Relaxed structures: Pm-3m TiRu(110) on Pm-3n Nb3Sn(110)

3 cells of TiRu(110) on 1 of Nb3Sn(110), with [1-11] along [001]; the film is strained by −0.3% and −0.3% in the plane and +0.3% along its normal. The learned potential PET-MAD placed the film on the substrate, for up to three pairs of terminations. DFT then relaxed up to 6 Å on each side of the interface, with the rest of the substrate held and the rest of the film rigid, and the same atoms of each slab alone.

The interface (24 Nb, 18 Ru, 8 Sn and 18 Ti atoms), relaxed in r2SCAN+rVV10:
68
Lattice="5.2912 0 0 0 7.4828 0 0 0 40.32" pbc="T T F"
Sn 2.641 3.77 6.875
Sn 0.001 7.459 6.869
Nb 5.285 4.586 7.783
Nb 2.645 6.643 7.784
Nb 1.32 1.871 8.726
Nb 3.97 1.873 8.723
Nb 2.643 4.749 9.624
Nb 5.287 6.478 9.62
Sn 2.646 0.012 10.595
Sn 5.289 3.731 10.595
Nb 5.29 0.929 11.475
Nb 2.642 2.816 11.474
Nb 1.323 5.612 12.435
Nb 3.968 5.612 12.435
Nb 2.646 0.935 13.37
Nb 0 2.806 13.37
Sn 0 0 14.305
Sn 2.646 3.741 14.305
Nb 0 4.677 15.241
Nb 2.646 6.548 15.241
Nb 1.322 1.871 16.13
Nb 3.968 1.871 16.159
Nb 2.662 4.632 17.125
Nb 5.274 6.593 17.125
Sn 0.023 3.774 17.963
Sn 2.622 7.452 17.963
Nb 0.003 0.9 19.046
Nb 2.641 2.843 19.046
Nb 3.968 5.613 19.967
Nb 1.323 5.613 20.074
Nb 2.737 0.779 20.652
Nb 5.2 2.966 20.652
Ti 3.03 4.327 22.428
Ti 4.904 6.9 22.429
Ru 0.416 4.417 22.638
Ru 2.227 6.811 22.637
Ti 1.322 1.872 22.727
Ru 3.967 1.873 22.709
Ru 0.45 0.609 24.804
Ti 3.113 0.597 24.796
Ru 2.193 3.137 24.804
Ti 4.821 3.149 24.796
Ti 1.321 5.614 24.753
Ru 3.967 5.614 24.768
Ti 1.321 1.873 26.946
Ti 3.082 4.376 26.944
Ti 4.852 6.853 26.944
Ru 3.967 1.873 26.95
Ru 0.44 4.372 26.955
Ru 2.203 6.857 26.955
Ru 0.441 0.626 29.094
Ti 3.084 0.627 29.12
Ru 2.204 3.12 29.094
Ti 4.848 3.121 29.12
Ti 1.32 5.615 29.12
Ru 3.968 5.614 29.094
Ti 1.322 1.877 31.335
Ru 3.968 1.873 31.268
Ru 0.441 4.367 31.268
Ti 3.086 4.372 31.335
Ru 2.205 6.861 31.268
Ti 4.85 6.866 31.335
Ru 0.445 0.624 33.301
Ru 2.209 3.119 33.301
Ru 3.972 5.613 33.301
Ti 3.088 0.632 33.472
Ti 4.852 3.126 33.472
Ti 1.324 5.62 33.472

The strained slab of Pm-3m TiRu(110) alone (18 Ru and 18 Ti atoms), relaxed in r2SCAN+rVV10:
36
Lattice="5.2912 0 0 0 7.4828 0 0 0 24" pbc="T T F"
Ti 1.324 1.873 6.559
Ti 3.088 4.368 6.558
Ti 4.85 6.863 6.558
Ru 3.962 1.878 6.736
Ru 0.434 4.372 6.736
Ru 2.198 6.867 6.736
Ti 3.084 0.628 8.717
Ti 4.847 3.122 8.717
Ti 1.32 5.616 8.717
Ru 0.438 0.627 8.769
Ru 2.201 3.121 8.769
Ru 3.965 5.615 8.769
Ti 1.319 1.875 10.914
Ru 3.965 1.874 10.93
Ru 0.438 4.368 10.93
Ti 3.083 4.369 10.914
Ru 2.202 6.863 10.93
Ti 4.847 6.864 10.914
Ru 0.439 0.627 13.058
Ti 3.082 0.628 13.085
Ru 2.203 3.121 13.058
Ti 4.846 3.122 13.085
Ti 1.319 5.617 13.085
Ru 3.966 5.615 13.058
Ru 3.967 1.874 15.232
Ru 0.44 4.369 15.232
Ru 2.203 6.863 15.232
Ti 1.321 1.879 15.299
Ti 3.084 4.373 15.299
Ti 4.848 6.867 15.299
Ru 0.443 0.626 17.265
Ru 2.207 3.12 17.265
Ru 3.971 5.614 17.265
Ti 3.087 0.633 17.436
Ti 4.85 3.128 17.436
Ti 1.323 5.622 17.436

The interface (24 Nb, 18 Ru, 8 Sn and 18 Ti atoms), relaxed in r2SCAN+rVV10:
68
Lattice="5.2912 0 0 0 7.4828 0 0 0 40.32" pbc="T T F"
Sn 0 7.468 6.648
Nb 2.645 6.74 7.636
Nb 0.004 4.641 7.691
Nb 1.317 1.853 8.575
Nb 3.973 1.856 8.573
Nb 2.644 4.736 9.269
Nb 5.289 6.48 9.404
Sn 5.29 3.742 10.425
Sn 2.645 7.477 10.422
Nb 2.643 2.832 11.245
Nb 0 0.944 11.264
Nb 1.323 5.612 12.233
Nb 3.968 5.612 12.233
Nb 2.646 0.935 13.168
Nb 0 2.806 13.168
Sn 0 0 14.104
Sn 2.646 3.741 14.104
Nb 0 4.677 15.039
Nb 2.646 6.548 15.039
Nb 1.31 1.889 15.95
Nb 3.97 1.891 15.948
Nb 2.622 4.726 16.871
Nb 5.271 6.633 16.944
Sn 2.627 7.453 17.81
Sn 0.007 3.832 17.868
Nb 2.675 2.723 18.502
Nb 5.281 0.956 18.874
Nb 1.238 5.85 19.905
Nb 3.97 5.785 19.896
Nb 2.566 0.891 20.612
Nb 5.142 2.903 20.625
Sn 2.458 3.645 20.993
Ti 5.091 7.376 22.278
Ru 0.601 4.787 22.783
Ru 2.355 7.226 22.837
Ru 4.07 2.264 22.924
Ti 1.409 2.206 23.014
Ti 3.41 4.939 23.007
Ru 0.587 1.025 25.048
Ti 3.282 1.015 24.997
Ti 1.455 6.065 24.956
Ru 4.163 6.058 25.035
Ti 5.021 3.548 25.053
Ru 2.36 3.558 25.059
Ti 1.499 2.291 27.189
Ru 4.135 2.296 27.192
Ru 0.611 4.796 27.195
Ti 3.244 4.797 27.185
Ru 2.374 7.281 27.184
Ti 5.021 7.282 27.197
Ru 0.61 1.048 29.334
Ru 2.374 3.543 29.334
Ru 4.137 6.037 29.334
Ti 3.253 1.05 29.361
Ti 5.017 3.544 29.361
Ti 1.489 6.038 29.361
Ru 4.138 2.296 31.508
Ru 0.611 4.79 31.508
Ru 2.374 7.284 31.508
Ti 1.492 2.3 31.576
Ti 3.255 4.794 31.576
Ti 5.019 7.289 31.576
Ru 0.614 1.047 33.542
Ru 2.378 3.541 33.542
Ru 4.142 6.036 33.542
Ti 3.257 1.055 33.713
Ti 5.021 3.549 33.713
Ti 1.494 6.043 33.713
